Relaxed crystal structures

Cs4CdAs14 (P21/c), relaxed in r2SCAN+rVV10:
{"group": "P2_1/c", "cell": {"a": 10.614, "b": 16.706, "c": 14.37, "beta": 91.8}, "sites": [["Cs", "4e", 0.0051, 0.0788, 0.2229], ["Cs", "4e", 0.2395, 0.5789, 0.9277], ["Cs", "4e", 0.3411, 0.1154, 0.8964], ["Cs", "4e", 0.4851, 0.6355, 0.258], ["Cd", "4e", 0.0054, 0.2351, 0.025], ["As", "4e", 0.0057, 0.6224, 0.61], ["As", "4e", 0.0749, 0.1142, 0.4704], ["As", "4e", 0.0928, 0.4041, 0.139], ["As", "4e", 0.1404, 0.7124, 0.6969], ["As", "4e", 0.1598, 0.5572, 0.5139], ["As", "4e", 0.169, 0.2304, 0.6745], ["As", "4e", 0.2418, 0.6793, 0.4443], ["As", "4e", 0.2772, 0.0161, 0.6603], ["As", "4e", 0.2851, 0.1529, 0.4392], ["As", "4e", 0.3068, 0.7479, 0.5827], ["As", "4e", 0.3194, 0.5191, 0.6262], ["As", "4e", 0.3474, 0.6435, 0.703], ["As", "4e", 0.3509, 0.2316, 0.5816], ["As", "4e", 0.4157, 0.0907, 0.5688]]}
